Relaxed structures: Im-3m Na(111) on Pnma Ni3B(010)

3 cells of Na(111) on 4 of Ni3B(010), with [2-1-1] along [102]; the film is strained by +0.3% and −2.5% in the plane and +1.1% along its normal. The learned potential PET-MAD placed the film on the substrate, for up to three pairs of terminations. DFT then relaxed up to 6 Å on each side of the interface, with the rest of the substrate held and the rest of the film rigid, and the same atoms of each slab alone.

The interface (B32Na30Ni96), relaxed in r2SCAN+rVV10:
158
Lattice="8.6554 5.1392 0 -8.6554 5.1392 0 0 0 38.4" pbc="T T F"
Ni 0.685 1.649 7.464
Ni -2.857 4.216 7.464
Ni 1.47 4.216 7.464
Ni 5.798 4.216 7.464
Ni -3.643 6.788 7.464
Ni 0.685 6.788 7.464
Ni 5.013 6.788 7.464
Ni 1.47 9.356 7.464
Ni -1.563 2.423 8.548
Ni 2.764 2.423 8.548
Ni -4.934 4.995 8.549
Ni -0.606 4.995 8.549
Ni 3.721 4.995 8.549
Ni 8.049 4.995 8.549
Ni -1.563 7.562 8.548
Ni 2.764 7.562 8.548
B -4.055 3.183 8.623
B 0.273 3.183 8.623
B 4.601 3.183 8.623
B -6.772 5.75 8.621
B -2.444 5.75 8.621
B 1.883 5.75 8.621
B 6.211 5.75 8.621
B 0.273 8.322 8.623
Ni 0.659 1.638 9.85
Ni -2.827 4.205 9.851
Ni 1.5 4.205 9.851
Ni 5.828 4.205 9.851
Ni -3.668 6.777 9.85
Ni 0.659 6.777 9.85
Ni 4.987 6.777 9.85
Ni 1.5 9.344 9.851
Ni -1.5 0.93 10.616
Ni -4.996 3.501 10.616
Ni -0.668 3.501 10.616
Ni 3.66 3.501 10.616
Ni -5.828 6.069 10.616
Ni -1.5 6.069 10.616
Ni 2.828 6.069 10.616
Ni -0.668 8.64 10.616
B -0.263 1.967 11.845
B -6.232 4.537 11.846
B -1.904 4.537 11.846
B 2.424 4.537 11.846
B 6.751 4.537 11.846
B -4.591 7.106 11.845
B -0.263 7.106 11.845
B 4.064 7.106 11.845
Ni -2.727 2.713 11.859
Ni 1.6 2.713 11.859
Ni -8.094 5.284 11.859
Ni -3.766 5.284 11.859
Ni 0.562 5.284 11.859
Ni 4.889 5.284 11.859
Ni -2.727 7.853 11.859
Ni 1.6 7.853 11.859
Ni -1.494 0.927 13.073
Ni -4.997 3.496 13.073
Ni -0.669 3.496 13.073
Ni 3.658 3.496 13.073
Ni -5.822 6.066 13.073
Ni -1.495 6.066 13.073
Ni 2.833 6.066 13.073
Ni -0.669 8.635 13.073
Ni 0.669 1.643 13.88
Ni -2.833 4.213 13.88
Ni 1.495 4.213 13.88
Ni 5.822 4.213 13.88
Ni -3.658 6.782 13.88
Ni 0.669 6.782 13.88
Ni 4.997 6.782 13.88
Ni 1.494 9.352 13.88
Ni -1.601 2.427 15.107
Ni 2.723 2.436 15.102
B -4.047 3.165 15.117
B 0.272 3.176 15.109
B 4.598 3.179 15.107
Ni -4.885 4.991 15.097
Ni -0.563 5.001 15.104
Ni 3.765 5.002 15.105
Ni 8.088 4.986 15.11
B -6.762 5.739 15.11
B -2.435 5.745 15.107
B 1.897 5.747 15.105
B 6.222 5.742 15.11
Ni -1.594 7.568 15.101
Ni 2.731 7.564 15.104
B 0.281 8.301 15.121
Ni 0.652 1.641 16.333
Ni 1.489 4.24 16.346
Ni -3.653 6.801 16.341
Ni -2.834 4.226 16.35
Ni 5.829 4.221 16.353
Ni 0.692 6.779 16.369
Ni 5.004 6.772 16.353
Ni 1.493 9.349 16.358
Ni -1.489 0.925 17.144
Ni -4.995 3.474 17.122
Ni -0.674 3.497 17.13
Ni 3.663 3.519 17.123
Ni -5.819 6.065 17.081
Ni -1.483 6.073 17.12
Ni -0.667 8.614 17.133
Ni 2.859 6.062 17.154
Ni 1.55 2.717 18.333
B -6.238 4.503 18.328
B -1.913 4.526 18.344
B -0.285 1.976 18.39
Ni -2.771 2.682 18.399
B 2.421 4.527 18.369
B 6.807 4.524 18.392
Ni -8.063 5.283 18.421
Ni -3.742 5.305 18.396
B -4.612 7.108 18.353
B -0.264 7.065 18.397
B 4.018 7.103 18.439
Ni -2.763 7.855 18.409
Ni 0.568 5.241 18.452
Ni 4.962 5.285 18.461
Ni 1.604 7.801 18.465
Ni -5.896 6.088 19.44
Ni 3.608 3.481 19.535
Ni -4.949 3.594 19.512
Ni -1.568 6.06 19.527
Ni -0.609 8.619 19.531
Ni -1.42 0.908 19.576
Ni -0.783 3.495 19.562
Ni 2.872 5.986 19.593
Na 5.869 3.843 20.993
Na 1.36 2.75 21.075
Na 5.148 7.068 21.073
Na 1.621 9.29 21.125
Na 0.579 6.376 21.199
Na -4.001 6.125 21.256
Na -1.713 4.304 22.21
Na -0.635 0.577 22.381
Na 3.301 4.816 22.584
Na -5.17 3.224 23.795
Na -2.006 7.884 23.974
Na 0.577 3.146 24.356
Na -5.169 6.532 24.927
Na 6.186 6.433 25.18
Na 0.789 6.491 25.175
Na -2.288 4.725 26.277
Na 3.482 4.725 26.277
Na 0.597 9.864 26.277
Na 0.597 2.995 27.537
Na -2.288 8.134 27.537
Na 3.482 8.134 27.537
Na -5.171 6.408 28.829
Na 0.599 6.409 28.829
Na 6.369 6.408 28.829
Na -2.285 4.67 29.823
Na 3.485 4.67 29.823
Na 0.6 9.809 29.823
Na 0.599 2.923 31.054
Na -2.286 8.062 31.054
Na 3.484 8.062 31.054

The strained slab of Im-3m Na(111) alone (Na30), relaxed in r2SCAN+rVV10:
30
Lattice="8.6554 5.1392 0 -8.6554 5.1392 0 0 0 24" pbc="T T F"
Na -5.194 3.147 6.66
Na 0.597 3.161 6.662
Na -2.298 8.294 6.669
Na -2.296 1.414 7.966
Na -5.181 6.549 7.974
Na 0.579 6.553 7.98
Na -8.065 4.813 8.889
Na -2.298 4.809 8.888
Na 3.477 4.813 8.885
Na 0.591 3.079 10.213
Na -2.296 8.213 10.215
Na 3.473 8.213 10.217
Na -5.18 6.479 11.516
Na 0.589 6.479 11.517
Na 6.361 6.478 11.51
Na -2.296 4.738 12.563
Na 3.474 4.738 12.563
Na 0.589 9.877 12.563
Na 0.59 3.008 13.824
Na -2.295 8.147 13.824
Na 3.475 8.147 13.824
Na -5.179 6.421 15.115
Na 0.591 6.421 15.115
Na 6.362 6.421 15.115
Na -2.292 4.683 16.11
Na 3.478 4.683 16.11
Na 0.593 9.822 16.11
Na 0.592 2.936 17.34
Na -2.294 8.075 17.34
Na 3.477 8.075 17.34

The interface (B32Na30Ni96), relaxed in r2SCAN+rVV10:
158
Lattice="8.6554 5.1392 0 -8.6554 5.1392 0 0 0 38.4" pbc="T T F"
Ni -1.444 0.912 7.375
Ni -5.048 3.484 7.375
Ni -0.72 3.484 7.375
Ni 3.607 3.484 7.375
Ni -5.771 6.051 7.375
Ni -1.444 6.051 7.375
Ni 2.884 6.051 7.375
Ni -0.72 8.623 7.375
Ni 0.711 1.646 7.954
Ni -2.874 4.216 7.956
Ni 1.454 4.216 7.956
Ni 5.782 4.216 7.956
Ni -3.617 6.785 7.954
Ni 0.711 6.785 7.954
Ni 5.039 6.785 7.954
Ni 1.454 9.355 7.956
B -4.053 3.156 9.207
B 0.274 3.156 9.207
B 4.602 3.156 9.207
B -6.768 5.727 9.208
B -2.44 5.727 9.208
B 1.888 5.727 9.208
B 6.215 5.727 9.208
B 0.274 8.296 9.207
Ni -1.621 2.427 9.262
Ni 2.706 2.427 9.262
Ni -4.869 4.996 9.261
Ni -0.541 4.996 9.261
Ni 3.786 4.996 9.261
Ni 8.114 4.996 9.261
Ni -1.621 7.566 9.262
Ni 2.706 7.566 9.262
Ni 0.661 1.637 10.46
Ni -2.826 4.207 10.46
Ni 1.501 4.207 10.46
Ni 5.829 4.207 10.46
Ni -3.667 6.777 10.46
Ni 0.661 6.777 10.46
Ni 4.989 6.777 10.46
Ni 1.501 9.346 10.46
Ni -1.501 0.929 11.261
Ni -4.991 3.499 11.261
Ni -0.664 3.499 11.261
Ni 3.664 3.499 11.261
Ni -5.829 6.068 11.261
Ni -1.501 6.068 11.261
Ni 2.826 6.068 11.261
Ni -0.663 8.638 11.261
B -0.266 1.965 12.484
Ni -2.729 2.708 12.484
Ni 1.599 2.708 12.484
B -6.225 4.535 12.484
B -1.898 4.535 12.484
B 2.43 4.535 12.484
B 6.758 4.535 12.484
Ni -8.091 5.278 12.484
Ni -3.763 5.278 12.484
Ni 0.565 5.278 12.484
Ni 4.893 5.278 12.484
B -4.594 7.104 12.484
B -0.266 7.104 12.484
B 4.061 7.104 12.484
Ni -2.729 7.847 12.484
Ni 1.599 7.847 12.484
Ni -1.494 0.927 13.715
Ni -4.997 3.496 13.715
Ni -0.669 3.496 13.715
Ni 3.658 3.496 13.715
Ni -5.822 6.066 13.715
Ni -1.495 6.066 13.715
Ni 2.833 6.066 13.715
Ni -0.669 8.635 13.715
Ni 0.671 1.644 14.513
Ni -2.834 4.21 14.511
Ni 1.495 4.212 14.514
Ni 5.822 4.213 14.512
Ni -3.656 6.783 14.512
Ni 0.669 6.78 14.512
Ni 4.997 6.783 14.512
Ni 1.493 9.352 14.51
B -4.066 3.178 15.726
B 0.267 3.182 15.724
B 4.603 3.18 15.731
B -2.426 5.748 15.723
B 1.894 5.745 15.73
B -6.754 5.754 15.722
B 6.23 5.756 15.718
B 0.262 8.32 15.723
Ni -1.589 2.433 15.789
Ni 2.742 2.434 15.785
Ni -4.899 5.002 15.78
Ni -0.569 4.999 15.792
Ni 3.755 4.998 15.786
Ni 8.086 5.007 15.789
Ni -1.597 7.573 15.793
Ni 2.731 7.566 15.78
Ni 1.522 9.367 16.946
Ni 0.646 1.665 16.957
Ni -2.804 4.22 16.951
Ni 1.526 4.215 16.965
Ni 5.854 4.245 16.955
Ni -3.688 6.785 16.954
Ni 0.638 6.793 16.954
Ni 4.972 6.788 16.958
Ni -1.522 0.966 17.909
Ni -4.965 3.508 17.862
Ni -0.639 3.521 17.913
Ni 3.709 3.523 17.903
Ni -5.866 6.098 17.889
Ni -1.53 6.077 17.9
Ni 2.801 6.085 17.885
Ni -0.624 8.662 17.892
B -0.119 1.925 18.847
B -6.32 4.494 18.832
B -4.475 7.06 18.849
B -2.04 4.496 18.855
B 2.343 4.511 18.871
B 6.659 4.51 18.856
B -0.161 7.076 18.861
B 4.121 7.095 18.89
Ni -2.748 2.716 19.014
Ni 1.637 2.731 19.046
Ni -8.1 5.272 19.015
Ni -3.824 5.255 19.012
Ni 0.566 5.3 19.001
Ni 4.887 5.323 19.011
Ni -2.694 7.861 18.971
Ni 1.634 7.851 19
Na -0.403 3.544 20.927
Na 4.217 3.518 20.98
Na -6.158 5.961 20.967
Na 6.833 6.003 21.049
Na -2.18 6.133 21.064
Na 2.265 6.07 21.121
Na -0.128 8.531 21.128
Na -4.249 3.351 21.332
Na 1.77 3.2 23.194
Na -7.098 4.713 24.038
Na 5.057 4.892 24.007
Na -0.914 5.338 24.122
Na -4.061 6.597 24.768
Na -1.027 1.805 25.009
Na 2.142 6.611 25.061
Na -3.851 3.338 26.338
Na 1.919 3.338 26.338
Na -0.966 8.477 26.338
Na -6.736 5.068 27.598
Na -0.965 5.068 27.598
Na 4.805 5.068 27.598
Na -0.964 1.655 28.89
Na -3.849 6.794 28.89
Na 1.921 6.794 28.89
Na -3.847 3.393 29.884
Na 1.923 3.393 29.884
Na -0.962 8.532 29.884
Na -6.734 5.14 31.115
Na -0.964 5.14 31.115
Na 4.807 5.14 31.115

The interface (B32Na30Ni96), relaxed in r2SCAN+rVV10:
158
Lattice="8.6554 5.1392 0 -8.6554 5.1392 0 0 0 38.4" pbc="T T F"
Ni -1.607 2.408 7.543
Ni 2.721 2.408 7.543
Ni -4.889 4.976 7.54
Ni -0.561 4.976 7.54
Ni 3.766 4.976 7.54
Ni 8.094 4.976 7.54
Ni -1.607 7.547 7.543
Ni 2.721 7.547 7.543
B -4.162 3.189 7.687
B 0.165 3.189 7.687
B 4.493 3.189 7.687
B -6.66 5.758 7.689
B -2.333 5.758 7.689
B 1.995 5.758 7.689
B 6.323 5.758 7.689
B 0.165 8.328 7.687
Ni 0.641 1.612 8.637
Ni -2.811 4.181 8.638
Ni 1.517 4.181 8.638
Ni 5.845 4.181 8.638
Ni -3.686 6.751 8.637
Ni 0.641 6.751 8.637
Ni 4.969 6.751 8.637
Ni 1.517 9.32 8.638
Ni -1.511 0.917 9.575
Ni -4.986 3.49 9.575
Ni -0.658 3.49 9.575
Ni 3.67 3.49 9.575
Ni -5.839 6.056 9.575
Ni -1.511 6.056 9.575
Ni 2.816 6.056 9.575
Ni -0.658 8.63 9.575
B -0.256 1.964 10.788
Ni -2.738 2.716 10.758
Ni 1.59 2.716 10.758
B -6.241 4.532 10.792
B -1.913 4.532 10.792
B 2.414 4.532 10.792
B 6.742 4.532 10.792
Ni -8.084 5.287 10.759
Ni -3.756 5.287 10.759
Ni 0.572 5.287 10.759
Ni 4.899 5.287 10.759
B -4.584 7.103 10.788
B -0.256 7.103 10.788
B 4.072 7.103 10.788
Ni -2.738 7.855 10.758
Ni 1.59 7.855 10.758
Ni -1.494 0.927 12.002
Ni -4.997 3.496 12.002
Ni -0.669 3.496 12.002
Ni 3.658 3.496 12.002
Ni -5.822 6.066 12.002
Ni -1.495 6.066 12.002
Ni 2.833 6.066 12.002
Ni -0.669 8.635 12.002
Ni 0.669 1.643 12.81
Ni -2.833 4.213 12.81
Ni 1.495 4.213 12.81
Ni 5.822 4.213 12.81
Ni -3.658 6.782 12.81
Ni 0.669 6.782 12.81
Ni 4.997 6.782 12.81
Ni 1.494 9.352 12.81
Ni -1.599 2.431 14.041
Ni 2.729 2.431 14.041
B -4.061 3.174 14.041
B 0.266 3.174 14.041
B 4.594 3.174 14.041
Ni -4.893 5.001 14.041
Ni -0.565 5.001 14.041
Ni 3.763 5.001 14.041
Ni 8.091 5.001 14.041
B -6.758 5.744 14.041
B -2.43 5.744 14.041
B 1.898 5.744 14.041
B 6.225 5.744 14.041
Ni -1.599 7.57 14.041
Ni 2.729 7.57 14.041
B 0.266 8.313 14.041
Ni 0.669 1.639 15.275
Ni -2.834 4.223 15.27
Ni 1.496 4.213 15.268
Ni 5.822 4.207 15.27
Ni -3.655 6.786 15.277
Ni 0.661 6.79 15.263
Ni 5.003 6.787 15.27
Ni 1.478 9.36 15.276
Ni 2.831 6.066 16.044
Ni -1.489 0.911 16.084
Ni -5.008 3.498 16.066
Ni -0.666 3.496 16.07
Ni 3.66 3.482 16.078
Ni -5.816 6.055 16.079
Ni -1.498 6.081 16.079
Ni -0.689 8.633 16.098
B -0.273 1.976 17.323
Ni -2.718 2.731 17.275
Ni 1.619 2.71 17.277
B -6.225 4.532 17.328
B 2.445 4.539 17.306
B -1.887 4.551 17.31
Ni -8.103 5.274 17.332
Ni -3.77 5.288 17.304
Ni 0.558 5.308 17.283
Ni 4.889 5.257 17.279
B 4.075 7.101 17.282
Ni -2.75 7.873 17.337
Ni 1.566 7.854 17.279
B 6.774 4.551 17.376
B -4.632 7.114 17.36
B -0.302 7.121 17.361
Ni -5.021 3.466 18.54
Ni 2.819 6.095 18.477
Ni -1.488 0.957 18.573
Ni -0.703 3.503 18.559
Ni 3.636 3.507 18.594
Ni -5.831 6.037 18.574
Ni -1.473 6.042 18.566
Ni -0.722 8.619 18.61
Ni 0.694 1.694 19.213
Ni -2.86 4.194 19.233
Ni 1.461 4.218 19.186
Ni -3.66 6.757 19.247
Ni 5.011 6.759 19.163
Ni 1.473 9.268 19.247
Ni 5.75 4.259 19.318
Ni 0.72 6.772 19.28
Na 8.173 5.069 20.992
Na 3.266 5.626 21.027
Na -4.87 4.678 21.057
Na -1.638 7.177 21.067
Na 2.546 2.337 21.158
Na -0.326 4.487 21.204
Na -2.389 2.256 21.432
Na 1.45 7.94 22.076
Na 5.172 3.799 22.649
Na -3.141 5.101 23.884
Na 1.68 4.834 24.066
Na -0.699 0.494 24.21
Na 2.462 1.569 24.901
Na 4.648 6.876 24.87
Na -0.769 7.214 25.068
Na -0.816 3.543 26.275
Na 4.955 3.543 26.275
Na 2.069 8.682 26.275
Na -3.7 5.273 27.535
Na 2.07 5.273 27.535
Na 7.84 5.273 27.535
Na 2.072 1.86 28.827
Na -0.813 6.999 28.827
Na 4.957 6.999 28.827
Na -0.812 3.598 29.821
Na 4.958 3.598 29.821
Na 2.073 8.737 29.821
Na -3.699 5.345 31.052
Na 2.072 5.345 31.052
Na 7.842 5.345 31.052
